Relaxed structures from a DFT study of Sn on Si's site at the Si core of the basal 30° Shockley partial in SiC (P63mc)

They can include metastable forms and reference structures, such as a clean host or a free molecule. Learned potentials proposed many of the starting structures, and made any amorphous part.

The defect in the dipole's cell (C448Si447Sn, charge +2), relaxed in r2SCAN:
896
Lattice="19.1785 -20.1684 -0.681 18.2296 20.1684 0.7312 0 0 12.3107" pbc="T T T"
C 20.688 -0.315 0.046
Si 11.866 0.265 0.049
Si 17.138 0.311 0.042
Si 20.808 -2.208 0.15
C 15.392 -0.331 0.094
C 17.271 -17.958 0.179
Si 20.837 -17.333 0.187
C 20.887 -15.443 0.242
Si 19.1 -4.734 0.236
C 19.048 -2.837 0.17
C 24.457 -2.789 0.206
Si 15.488 -2.219 0.199
C 26.217 -0.316 0.231
C 15.554 -15.434 0.274
Si 19.116 -14.808 0.252
C 19.141 -12.914 0.286
C 24.501 -12.929 0.311
Si 15.588 -12.285 0.319
Si 20.927 -12.292 0.288
C 15.592 -10.403 0.322
C 20.932 -10.4 0.302
Si 17.37 -9.772 0.301
Si 22.714 -9.768 0.324
C 17.361 -7.88 0.286
C 22.706 -7.864 0.321
Si 15.581 -7.26 0.3
Si 20.916 -7.252 0.289
C 15.561 -5.376 0.275
C 20.894 -5.36 0.253
Si 13.78 -4.755 0.313
Si 24.477 -4.706 0.288
C 13.74 -2.863 0.278
Si 10.248 -2.317 0.337
Si 26.268 -2.21 0.28
C 13.807 -12.903 0.358
C 10.258 -10.386 0.426
C 26.288 -10.408 0.383
Si 12.038 -9.769 0.373
Si 28.071 -9.778 0.449
C 12.033 -7.89 0.356
Si 10.253 -7.281 0.417
Si 26.285 -7.228 0.392
C 10.249 -5.412 0.421
C 26.284 -5.309 0.364
C 28.068 -7.862 0.473
Si 8.478 -4.782 0.494
Si 29.894 -4.716 0.534
C 8.485 -2.905 0.534
C 31.671 -5.352 0.587
C 29.93 -2.802 0.586
Si 4.998 -2.22 0.646
Si 8.665 0.248 0.59
C 3.218 -2.844 0.66
Si 31.752 -2.203 0.672
C 5.072 -0.327 0.744
C 31.857 -0.301 0.811
Si 3.325 0.312 0.771
Si 35.426 0.321 0.823
Si 30.147 0.373 0.868
C 3.424 2.202 0.867
Si 7.05 2.786 0.935
Si 33.75 2.85 0.945
C 8.846 2.114 0.988
C 30.212 2.246 1.007
C 7.089 4.683 0.993
Si 5.303 5.335 0.96
Si 7.112 7.854 1.038
Si 28.503 2.954 1.144
Si 10.697 5.293 1.121
Si 32.026 5.382 1.058
C 10.69 7.209 1.122
C 28.481 4.802 1.163
C 26.713 7.309 1.239
Si 12.472 7.849 1.205
Si 28.49 7.917 1.172
C 12.465 9.751 1.213
Si 24.924 10.408 1.228
C 24.928 12.285 1.222
Si 12.474 12.915 1.242
C 24.998 2.266 1.327
C 12.497 4.683 1.259
C 23.182 4.759 1.329
Si 16.074 5.35 1.331
Si 21.397 5.381 1.349
Si 26.711 5.445 1.255
C 16.052 7.246 1.284
C 21.383 7.269 1.312
Si 17.825 7.878 1.306
Si 23.15 7.908 1.288
C 17.817 9.767 1.292
C 23.148 9.782 1.267
Si 14.249 10.386 1.259
Si 19.595 10.403 1.293
C 14.253 12.29 1.277
C 19.603 12.295 1.298
Si 17.827 12.915 1.305
Si 23.157 12.913 1.268
C 17.852 14.805 1.333
C 23.173 14.794 1.298
Si 16.083 15.435 1.33
Si 21.41 15.433 1.333
C 14.34 2.189 1.427
C 19.704 2.216 1.44
Si 12.522 2.785 1.356
Si 17.911 2.839 1.435
Si 23.207 2.878 1.385
C 17.864 4.727 1.364
C 16.131 17.333 1.387
Si 17.925 17.963 1.407
Si 25.094 0.389 1.547
C 18.001 19.858 1.485
C 18.05 -0.323 1.59
C 23.378 -0.294 1.562
Si 14.448 0.298 1.606
Si 19.788 0.321 1.558
C 19.931 -17.959 1.711
Si 18.172 -17.327 1.727
C 16.391 -2.847 1.738
C 21.737 -2.822 1.707
Si 18.144 -2.212 1.696
Si 23.507 -2.191 1.711
C 12.661 -0.352 1.697
C 18.216 -15.439 1.784
Si 16.452 -14.802 1.814
Si 21.794 -14.816 1.791
C 16.471 -12.912 1.848
C 21.818 -12.918 1.825
Si 18.254 -12.289 1.83
Si 23.607 -12.298 1.848
C 18.259 -10.402 1.838
Si 20.039 -9.771 1.839
C 14.694 -7.881 1.847
C 20.029 -7.875 1.829
Si 18.246 -7.255 1.819
C 18.224 -5.366 1.786
C 23.583 -5.337 1.826
Si 16.438 -4.74 1.797
Si 21.78 -4.724 1.783
Si 12.826 -2.234 1.81
Si 12.927 -12.27 1.908
C 12.927 -10.397 1.903
C 23.609 -10.4 1.869
Si 14.703 -9.769 1.865
Si 25.393 -9.77 1.913
C 25.388 -7.855 1.921
Si 12.913 -7.263 1.883
Si 23.597 -7.239 1.864
C 12.893 -5.379 1.868
Si 11.113 -4.756 1.944
Si 27.191 -4.7 1.923
C 27.205 -2.776 1.865
Si 9.364 -9.767 1.974
C 9.362 -7.895 1.961
Si 7.588 -7.271 2.021
Si 28.969 -7.242 2.03
C 7.597 -5.398 2.044
C 28.978 -5.331 2.045
C 11.066 -2.831 1.951
Si 5.838 -4.747 2.103
Si 32.583 -4.729 2.148
Si 7.664 -2.258 2.115
Si 29.025 -2.197 2.12
C 5.875 -2.855 2.16
C 32.628 -2.826 2.209
Si 2.349 -2.208 2.209
C 7.825 -0.367 2.194
Si 34.434 -2.205 2.251
C 2.418 -0.314 2.286
C 29.157 -0.279 2.346
C 34.513 -0.307 2.345
Si 0.669 0.319 2.306
Si 6.025 0.287 2.273
Si 32.766 0.334 2.373
C 6.124 2.174 2.441
Si 4.345 2.819 2.424
C 32.847 2.22 2.478
C 4.394 4.712 2.483
Si 9.779 2.725 2.619
Si 31.111 2.876 2.55
C 9.791 4.644 2.624
C 31.127 4.754 2.603
Si 8.001 5.306 2.557
C 8.008 7.218 2.583
Si 27.599 0.533 2.732
C 27.592 2.332 2.699
Si 29.376 5.423 2.687
C 29.376 7.294 2.698
Si 9.793 7.843 2.651
C 9.788 9.751 2.677
Si 11.571 10.384 2.743
Si 25.821 2.94 2.848
C 25.826 4.797 2.807
Si 13.394 5.327 2.8
C 13.375 7.229 2.759
C 24.043 7.288 2.824
Si 15.153 7.865 2.811
Si 20.49 7.89 2.849
Si 25.815 7.917 2.781
C 15.144 9.759 2.805
C 20.485 9.773 2.83
C 25.814 9.784 2.759
Si 16.925 10.394 2.828
Si 22.259 10.409 2.81
C 11.571 12.295 2.767
C 16.931 12.292 2.839
C 22.267 12.294 2.81
Si 15.153 12.912 2.825
Si 20.494 12.918 2.837
C 11.606 2.135 2.898
C 22.355 2.232 2.945
C 15.191 4.713 2.87
C 20.527 4.738 2.9
Si 18.741 5.364 2.895
Si 24.045 5.409 2.854
C 18.721 7.257 2.852
C 15.177 14.807 2.853
C 20.516 14.803 2.866
Si 18.75 15.436 2.881
C 18.794 17.33 2.936
C 17.037 2.206 2.984
Si 15.235 2.824 2.955
Si 20.567 2.852 2.964
C 15.4 -0.335 3.139
C 20.703 -0.312 3.109
C 26.039 -0.272 3.113
Si 17.142 0.311 3.1
Si 22.441 0.34 3.076
C 19.051 -2.835 3.247
Si 20.812 -2.203 3.226
C 17.27 -17.957 3.254
Si 20.839 -17.333 3.263
C 20.888 -15.443 3.32
Si 19.117 -14.808 3.329
C 15.562 -5.376 3.349
C 20.896 -5.355 3.328
Si 19.102 -4.731 3.314
C 13.741 -2.867 3.335
C 24.445 -2.798 3.286
Si 15.488 -2.223 3.264
Si 26.229 -2.175 3.332
Si 11.79 0.255 3.298
C 15.554 -15.433 3.351
C 13.807 -12.901 3.435
C 19.141 -12.914 3.363
C 24.499 -12.926 3.389
Si 15.589 -12.284 3.395
Si 20.927 -12.292 3.365
C 15.593 -10.403 3.397
C 20.932 -10.4 3.379
Si 12.037 -9.769 3.449
Si 17.37 -9.772 3.378
Si 22.713 -9.769 3.401
C 12.033 -7.891 3.433
C 17.362 -7.88 3.362
C 22.705 -7.865 3.398
Si 15.582 -7.26 3.377
Si 20.917 -7.249 3.365
C 26.279 -5.319 3.447
Si 13.781 -4.757 3.386
Si 24.474 -4.709 3.368
C 10.257 -10.387 3.502
C 26.288 -10.408 3.461
Si 28.071 -9.779 3.527
Si 10.252 -7.282 3.485
Si 26.283 -7.232 3.474
C 10.247 -5.414 3.491
C 28.067 -7.863 3.551
Si 8.475 -4.787 3.583
Si 29.894 -4.711 3.614
C 8.473 -2.916 3.645
Si 10.227 -2.315 3.598
C 31.671 -5.35 3.665
C 3.219 -2.843 3.731
C 29.928 -2.794 3.667
Si 4.999 -2.22 3.715
Si 31.747 -2.197 3.751
C 5.081 -0.326 3.788
Si 3.33 0.312 3.828
Si 8.592 0.262 3.84
C 31.836 -0.294 3.887
Si 35.425 0.323 3.897
C 3.427 2.201 3.942
Si 30.109 0.377 3.976
Si 7.035 2.801 4.02
Si 33.748 2.851 4.022
Si 5.3 5.34 4.039
C 8.811 2.138 4.084
C 30.199 2.252 4.084
C 7.081 4.694 4.072
Si 32.026 5.383 4.137
Si 7.111 7.854 4.116
C 10.217 -0.506 4.161
Si 28.482 2.954 4.234
C 28.482 4.808 4.233
Si 10.699 5.293 4.195
C 10.691 7.209 4.198
Si 28.487 7.915 4.247
C 12.503 4.687 4.33
Si 26.707 5.431 4.325
C 26.709 7.302 4.311
Si 12.473 7.848 4.282
C 12.465 9.75 4.291
C 23.149 9.781 4.344
Si 14.249 10.387 4.337
Si 24.924 10.409 4.305
C 24.928 12.287 4.299
Si 12.473 12.916 4.32
Si 23.157 12.914 4.344
C 24.986 2.262 4.408
Si 12.535 2.795 4.428
C 17.864 4.725 4.442
C 23.179 4.758 4.408
Si 16.073 5.348 4.408
Si 21.397 5.38 4.427
C 16.052 7.245 4.362
C 21.383 7.269 4.39
Si 17.826 7.877 4.383
Si 23.15 7.906 4.365
C 17.817 9.766 4.369
Si 19.595 10.402 4.37
C 14.253 12.291 4.355
C 19.603 12.294 4.375
Si 17.828 12.915 4.382
C 17.852 14.805 4.411
C 23.173 14.795 4.371
Si 16.083 15.436 4.407
Si 21.41 15.434 4.408
C 14.356 2.191 4.499
C 19.703 2.215 4.519
Si 17.91 2.836 4.514
Si 23.207 2.876 4.464
C 16.131 17.333 4.462
Si 17.925 17.963 4.484
C 23.347 -0.294 4.624
Si 19.793 0.321 4.631
Si 25.07 0.373 4.576
C 18 19.859 4.561
C 18.042 -0.321 4.666
Si 14.533 0.297 4.668
C 19.933 -17.961 4.787
Si 18.172 -17.328 4.804
C 16.383 -2.843 4.816
C 21.732 -2.824 4.785
Si 18.14 -2.21 4.773
Si 23.496 -2.186 4.786
C 12.845 -0.367 4.754
C 18.216 -15.44 4.862
Si 16.451 -14.802 4.891
Si 21.79 -14.813 4.87
C 16.47 -12.911 4.926
C 21.816 -12.916 4.903
Si 18.254 -12.289 4.907
Si 23.606 -12.299 4.927
C 18.259 -10.402 4.916
C 23.608 -10.4 4.947
Si 14.708 -9.774 4.942
Si 20.038 -9.77 4.916
C 14.705 -7.893 4.925
C 20.029 -7.873 4.905
Si 18.245 -7.254 4.896
Si 23.596 -7.241 4.942
C 12.927 -5.418 4.945
C 18.222 -5.365 4.863
C 23.581 -5.34 4.904
Si 16.434 -4.738 4.874
Si 21.779 -4.724 4.861
C 27.197 -2.748 4.917
Si 12.871 -2.26 4.883
Si 12.927 -12.267 4.985
C 12.928 -10.394 4.981
Si 25.392 -9.771 4.992
C 9.365 -7.888 5.039
C 25.386 -7.858 5
Si 12.93 -7.283 4.96
Si 11.153 -4.835 5.018
Si 27.189 -4.684 4.991
C 11.166 -3.007 5.021
Si 9.365 -9.764 5.051
Si 7.587 -7.272 5.1
Si 28.967 -7.238 5.107
C 7.589 -5.402 5.124
C 28.976 -5.326 5.122
Si 5.828 -4.753 5.181
Si 32.586 -4.728 5.224
C 5.842 -2.868 5.239
Si 7.601 -2.25 5.197
Si 29.023 -2.165 5.205
C 32.634 -2.826 5.28
Si 2.355 -2.208 5.286
Si 34.436 -2.203 5.325
C 7.613 -0.357 5.294
C 2.436 -0.313 5.362
C 34.52 -0.306 5.415
Si 0.677 0.318 5.381
Si 5.928 0.303 5.365
Si 32.775 0.335 5.442
C 29.157 -0.262 5.46
C 6.1 2.188 5.521
Si 4.334 2.831 5.504
C 32.847 2.222 5.551
Si 31.106 2.876 5.625
C 4.387 4.719 5.561
Si 8.002 5.306 5.634
Si 9.798 2.738 5.686
C 9.797 4.651 5.701
C 31.127 4.756 5.678
C 8.008 7.219 5.661
Si 9.793 7.842 5.729
C 27.588 2.384 5.764
Si 29.377 5.431 5.758
C 13.374 7.227 5.838
C 29.377 7.3 5.772
C 9.788 9.75 5.755
C 25.815 9.787 5.835
Si 11.57 10.385 5.82
C 11.571 12.297 5.845
C 10.242 -0.515 5.9
Si 25.831 2.945 5.908
C 25.821 4.806 5.881
Si 13.392 5.324 5.881
Si 24.045 5.412 5.93
C 18.721 7.256 5.929
C 24.042 7.291 5.902
Si 15.152 7.864 5.888
Si 20.491 7.89 5.926
Si 25.815 7.919 5.854
C 15.143 9.758 5.882
C 20.485 9.773 5.907
Si 16.925 10.394 5.905
Si 22.26 10.409 5.887
C 16.931 12.291 5.916
C 22.268 12.296 5.887
Si 15.154 12.912 5.903
Si 20.495 12.918 5.914
C 15.179 14.807 5.93
C 20.517 14.804 5.943
C 11.637 2.154 5.957
C 22.357 2.231 6.025
Si 15.232 2.823 6.035
Si 20.57 2.851 6.043
C 15.189 4.712 5.951
C 20.527 4.738 5.978
Si 18.742 5.364 5.972
Si 18.751 15.437 5.959
C 18.797 17.332 6.013
C 25.958 -0.288 6.071
Si 22.442 0.338 6.147
Si 27.596 0.564 6.106
C 17.035 2.206 6.065
C 15.393 -0.331 6.248
C 20.703 -0.313 6.188
Si 11.866 0.265 6.204
Si 17.14 0.311 6.195
C 17.27 -17.957 6.331
Si 20.836 -17.333 6.342
C 19.05 -2.835 6.323
Si 20.811 -2.204 6.304
C 15.552 -15.433 6.428
C 20.886 -15.443 6.398
Si 19.116 -14.809 6.407
C 19.14 -12.914 6.441
Si 20.926 -12.292 6.443
C 17.361 -7.88 6.441
Si 20.916 -7.249 6.443
C 15.561 -5.376 6.43
C 20.896 -5.356 6.406
Si 19.102 -4.732 6.391
Si 24.472 -4.708 6.444
C 13.741 -2.863 6.433
C 24.434 -2.803 6.36
Si 15.488 -2.219 6.353
Si 26.211 -2.156 6.374
C 13.805 -12.901 6.513
C 24.501 -12.929 6.467
Si 15.588 -12.284 6.474
C 15.592 -10.403 6.478
C 20.931 -10.4 6.457
C 26.288 -10.409 6.539
Si 12.038 -9.768 6.529
Si 17.37 -9.772 6.456
Si 22.713 -9.768 6.48
C 12.033 -7.89 6.511
C 22.705 -7.865 6.477
Si 15.582 -7.26 6.455
Si 26.283 -7.229 6.548
C 26.279 -5.315 6.518
Si 13.78 -4.755 6.468
Si 10.248 -2.317 6.493
C 10.259 -10.385 6.58
Si 28.071 -9.778 6.604
C 28.068 -7.862 6.628
Si 10.253 -7.281 6.572
C 10.249 -5.412 6.577
Si 8.478 -4.782 6.65
C 31.675 -5.353 6.741
Si 29.9 -4.711 6.687
C 8.485 -2.905 6.689
C 29.945 -2.804 6.735
Si 8.665 0.248 6.746
C 3.218 -2.843 6.815
Si 4.998 -2.22 6.802
Si 31.761 -2.196 6.823
C 5.071 -0.327 6.9
Si 3.325 0.312 6.926
C 31.886 -0.297 6.958
Si 30.162 0.35 7.023
Si 35.425 0.322 6.973
C 3.424 2.202 7.023
C 8.846 2.114 7.144
Si 7.05 2.786 7.09
Si 33.747 2.85 7.098
C 7.089 4.683 7.149
Si 5.303 5.335 7.116
C 30.204 2.246 7.157
Si 32.024 5.383 7.213
Si 7.112 7.854 7.194
Si 28.488 2.985 7.283
C 28.491 4.834 7.311
Si 10.697 5.293 7.276
C 10.69 7.209 7.278
Si 28.489 7.917 7.324
C 12.497 4.682 7.414
Si 26.714 5.449 7.389
C 16.052 7.246 7.439
C 26.711 7.314 7.383
Si 12.472 7.848 7.36
Si 23.15 7.908 7.442
C 12.465 9.751 7.368
C 17.817 9.766 7.446
C 23.148 9.783 7.421
Si 14.249 10.386 7.414
Si 19.595 10.403 7.447
Si 24.925 10.408 7.383
C 14.254 12.289 7.432
C 24.928 12.285 7.378
Si 12.475 12.915 7.397
Si 23.157 12.914 7.423
C 25.003 2.255 7.482
Si 12.522 2.785 7.511
Si 23.218 2.871 7.542
C 17.864 4.727 7.519
C 23.182 4.756 7.486
Si 16.074 5.35 7.486
Si 21.399 5.379 7.505
C 21.383 7.268 7.468
Si 17.826 7.878 7.461
C 19.603 12.295 7.452
Si 17.828 12.915 7.459
C 17.852 14.806 7.488
C 23.173 14.794 7.453
Si 16.083 15.436 7.484
Si 21.409 15.433 7.488
C 16.13 17.334 7.539
Si 25.08 0.351 7.595
C 14.34 2.189 7.582
C 19.704 2.216 7.596
Si 17.912 2.839 7.591
Si 17.924 17.963 7.561
C 18 19.859 7.636
C 18.053 -0.323 7.74
C 23.352 -0.296 7.719
Si 19.792 0.32 7.705
Si 18.144 -2.212 7.85
Si 14.449 0.298 7.761
C 19.93 -17.96 7.866
Si 18.17 -17.328 7.882
C 18.215 -15.44 7.939
Si 21.793 -14.817 7.947
C 18.224 -5.367 7.94
Si 21.779 -4.725 7.94
C 16.391 -2.847 7.892
C 21.73 -2.825 7.865
Si 23.498 -2.188 7.864
C 12.662 -0.352 7.852
Si 16.45 -14.803 7.969
C 16.47 -12.913 8.004
C 21.818 -12.918 7.98
Si 18.253 -12.29 7.985
Si 23.607 -12.298 8.004
C 18.259 -10.403 7.993
C 23.609 -10.4 8.024
Si 14.704 -9.769 8.02
Si 20.038 -9.771 7.993
C 14.694 -7.88 8.002
C 20.029 -7.875 7.982
Si 12.913 -7.263 8.038
Si 18.246 -7.255 7.974
Si 23.596 -7.239 8.02
C 12.894 -5.378 8.023
C 23.582 -5.338 7.983
Si 16.438 -4.74 7.951
C 27.227 -2.762 7.967
Si 12.826 -2.234 7.965
Si 12.926 -12.269 8.064
C 12.928 -10.396 8.059
Si 9.365 -9.767 8.129
Si 25.393 -9.769 8.069
C 9.362 -7.895 8.117
C 25.387 -7.854 8.077
Si 11.113 -4.756 8.099
Si 27.201 -4.687 8.055
C 11.066 -2.831 8.106
Si 7.589 -7.271 8.177
Si 28.971 -7.24 8.183
C 7.597 -5.398 8.199
C 28.983 -5.332 8.197
Si 5.838 -4.747 8.258
Si 32.586 -4.729 8.302
C 5.874 -2.855 8.315
Si 7.664 -2.258 8.271
Si 29.064 -2.179 8.274
C 7.825 -0.367 8.349
C 32.635 -2.827 8.362
Si 2.348 -2.208 8.364
Si 34.438 -2.204 8.405
C 2.417 -0.314 8.441
Si 6.024 0.287 8.429
C 34.528 -0.307 8.5
Si 0.667 0.319 8.46
Si 32.782 0.331 8.525
Si 27.689 0.552 8.456
C 29.307 -0.301 8.559
C 6.124 2.174 8.596
C 32.85 2.22 8.63
Si 4.344 2.819 8.58
C 4.394 4.712 8.638
Si 31.109 2.873 8.695
Si 8.001 5.306 8.712
C 8.008 7.218 8.738
Si 9.78 2.725 8.774
C 9.791 4.644 8.779
C 31.127 4.754 8.757
Si 29.376 5.429 8.839
Si 9.793 7.843 8.806
C 9.788 9.751 8.833
C 27.623 2.368 8.85
C 25.837 4.829 8.942
C 13.375 7.229 8.915
C 29.376 7.299 8.856
Si 25.817 7.918 8.932
C 25.816 9.785 8.914
Si 11.571 10.384 8.898
C 11.573 12.294 8.922
C 26.165 -0.324 9.026
Si 25.862 2.977 8.96
C 15.191 4.713 9.025
Si 13.394 5.327 8.955
Si 18.74 5.364 9.049
Si 24.05 5.419 9.002
C 18.72 7.257 9.007
C 24.043 7.295 8.978
Si 15.153 7.864 8.966
Si 20.489 7.893 9.003
C 15.144 9.758 8.96
C 20.484 9.776 8.984
Si 16.925 10.394 8.983
Si 22.26 10.41 8.965
C 16.932 12.291 8.994
C 22.267 12.295 8.965
Si 15.155 12.912 8.98
Si 20.494 12.918 8.992
C 15.179 14.807 9.008
C 20.515 14.803 9.021
Si 18.749 15.436 9.036
C 11.606 2.135 9.053
C 17.037 2.205 9.139
C 22.358 2.23 9.106
Si 15.236 2.824 9.11
Si 20.568 2.852 9.121
C 20.526 4.739 9.057
C 18.792 17.331 9.091
Si 22.416 0.332 9.223
C 15.402 -0.335 9.293
C 20.684 -0.317 9.264
Si 17.144 0.31 9.254
C 17.271 -17.958 9.411
Si 20.838 -17.334 9.418
C 19.046 -2.838 9.403
C 24.453 -2.788 9.434
Si 15.488 -2.223 9.419
Si 20.806 -2.209 9.383
Si 26.257 -2.169 9.421
C 15.553 -15.434 9.507
C 20.887 -15.443 9.475
Si 19.116 -14.809 9.484
C 19.14 -12.915 9.518
C 24.499 -12.926 9.544
Si 20.926 -12.292 9.52
C 20.932 -10.4 9.535
Si 17.37 -9.772 9.533
C 17.361 -7.88 9.518
Si 15.582 -7.261 9.532
Si 20.915 -7.252 9.52
C 15.562 -5.376 9.504
C 20.893 -5.362 9.482
Si 13.781 -4.757 9.541
Si 19.1 -4.734 9.469
Si 24.479 -4.702 9.518
C 13.741 -2.867 9.49
Si 11.79 0.255 9.453
C 13.806 -12.902 9.591
Si 15.588 -12.285 9.551
C 15.592 -10.404 9.552
C 26.288 -10.408 9.617
Si 12.038 -9.769 9.605
Si 22.714 -9.769 9.557
C 12.033 -7.891 9.588
C 22.705 -7.865 9.555
Si 10.253 -7.282 9.64
Si 26.286 -7.226 9.625
C 10.247 -5.414 9.647
C 26.286 -5.306 9.592
C 10.258 -10.386 9.66
Si 28.071 -9.778 9.681
C 28.068 -7.861 9.705
Si 8.475 -4.787 9.739
C 31.676 -5.355 9.82
Si 29.9 -4.719 9.767
C 8.473 -2.916 9.8
C 29.945 -2.815 9.823
Si 10.228 -2.315 9.753
C 3.218 -2.843 9.887
Si 4.999 -2.22 9.871
Si 31.762 -2.197 9.907
C 5.081 -0.326 9.943
Si 3.329 0.312 9.983
Si 8.592 0.262 9.995
C 31.887 -0.299 10.055
Si 35.427 0.321 10.056
Si 30.163 0.359 10.086
C 3.426 2.201 10.097
C 8.811 2.138 10.24
C 30.22 2.241 10.24
Si 7.035 2.801 10.175
Si 33.749 2.849 10.176
C 7.081 4.693 10.228
Si 5.3 5.34 10.194
C 10.217 -0.506 10.316
Si 32.024 5.381 10.29
Si 7.111 7.854 10.272
Si 28.505 2.946 10.352
C 28.486 4.804 10.397
Si 10.699 5.293 10.351
C 10.691 7.209 10.354
Si 12.473 7.848 10.437
Si 28.489 7.916 10.405
C 12.466 9.75 10.447
C 24.999 2.465 10.545
C 12.503 4.687 10.486
Si 26.715 5.438 10.472
C 16.051 7.245 10.517
C 21.379 7.279 10.545
C 26.711 7.306 10.466
Si 17.825 7.878 10.539
Si 23.149 7.909 10.519
C 17.817 9.766 10.524
C 23.149 9.784 10.499
Si 14.249 10.386 10.492
Si 19.595 10.403 10.525
Si 24.925 10.408 10.46
C 14.255 12.289 10.51
C 19.603 12.295 10.531
C 24.929 12.286 10.454
Si 12.476 12.914 10.475
Si 17.828 12.915 10.538
Si 23.158 12.914 10.499
C 23.173 14.795 10.526
Si 12.535 2.795 10.583
Si 23.196 2.921 10.613
C 17.863 4.726 10.597
C 23.168 4.79 10.562
Si 16.073 5.348 10.564
Si 21.39 5.395 10.581
C 17.852 14.805 10.566
Si 16.083 15.435 10.563
Si 21.41 15.433 10.563
C 16.131 17.333 10.62
Si 17.925 17.963 10.64
Sn 25.155 0.39 10.71
C 14.356 2.191 10.654
C 19.702 2.215 10.675
Si 17.909 2.837 10.669
C 18.001 19.858 10.72
C 23.225 -0.364 10.804
C 18.038 -0.322 10.823
Si 14.534 0.297 10.823
Si 19.786 0.32 10.789
C 19.933 -17.961 10.944
C 21.719 -2.847 10.943
Si 18.138 -2.212 10.929
Si 23.482 -2.221 10.941
C 12.846 -0.367 10.909
Si 18.172 -17.329 10.96
C 18.216 -15.44 11.017
Si 16.451 -14.803 11.047
Si 21.791 -14.813 11.025
C 18.221 -5.366 11.019
Si 16.433 -4.739 11.03
Si 21.772 -4.736 11.017
C 16.381 -2.844 10.972
Si 12.872 -2.26 11.039
C 16.47 -12.912 11.082
C 21.817 -12.915 11.058
Si 12.926 -12.27 11.142
Si 18.254 -12.289 11.063
Si 23.606 -12.298 11.082
C 12.928 -10.396 11.137
C 18.259 -10.403 11.071
C 23.61 -10.399 11.102
Si 14.708 -9.775 11.098
Si 20.038 -9.771 11.071
Si 25.394 -9.769 11.146
C 14.705 -7.894 11.08
C 20.029 -7.874 11.061
Si 12.93 -7.283 11.116
Si 18.244 -7.255 11.052
Si 23.597 -7.238 11.097
C 12.927 -5.418 11.101
C 23.584 -5.335 11.058
Si 27.191 -4.681 11.14
C 27.204 -2.733 11.069
Si 9.366 -9.763 11.207
C 9.365 -7.887 11.195
C 25.388 -7.853 11.154
Si 11.153 -4.835 11.173
C 11.166 -3.007 11.176
Si 7.587 -7.272 11.256
Si 28.967 -7.24 11.262
C 7.589 -5.402 11.279
C 28.976 -5.327 11.276
Si 5.828 -4.753 11.336
Si 29.036 -2.189 11.342
Si 32.586 -4.731 11.381
C 5.842 -2.868 11.395
C 32.634 -2.83 11.443
Si 2.355 -2.208 11.442
Si 7.601 -2.25 11.352
C 7.613 -0.357 11.449
Si 34.438 -2.205 11.485
C 2.437 -0.313 11.518
Si 0.677 0.317 11.539
Si 5.928 0.303 11.52
C 29.207 -0.279 11.577
C 34.525 -0.308 11.583
Si 32.783 0.331 11.602
C 6.1 2.188 11.677
C 32.853 2.219 11.712
Si 4.334 2.831 11.66
C 4.387 4.719 11.716
Si 9.798 2.738 11.841
Si 31.116 2.874 11.772
C 31.128 4.752 11.836
Si 8.002 5.306 11.789
C 8.008 7.219 11.816
C 27.601 2.343 11.929
C 9.797 4.651 11.856
Si 29.376 5.422 11.916
C 29.375 7.293 11.934
Si 9.793 7.843 11.884
C 9.788 9.751 11.91
Si 27.678 0.544 11.982
Si 13.391 5.324 12.036
C 13.374 7.227 11.994
Si 15.152 7.864 12.044
Si 25.818 7.918 12.013
C 15.144 9.758 12.038
C 25.817 9.786 11.992
Si 11.57 10.385 11.975
Si 22.26 10.41 12.043
C 11.571 12.296 12
C 22.268 12.296 12.043
C 10.242 -0.515 12.055
C 11.637 2.154 12.113
Si 25.838 2.99 12.083
C 15.189 4.712 12.106
C 20.527 4.74 12.133
C 25.836 4.833 12.051
Si 18.74 5.364 12.128
Si 24.046 5.422 12.086
C 18.72 7.257 12.085
C 24.043 7.296 12.058
Si 20.489 7.894 12.082
C 20.485 9.776 12.064
Si 16.925 10.394 12.06
C 16.932 12.291 12.072
Si 15.154 12.911 12.058
Si 20.495 12.918 12.07
C 15.178 14.806 12.087
C 20.517 14.804 12.099
Si 18.751 15.437 12.114
C 17.034 2.206 12.221
C 22.362 2.232 12.175
Si 15.232 2.823 12.191
Si 20.569 2.853 12.196
C 18.797 17.331 12.17
Si 22.419 0.336 12.321
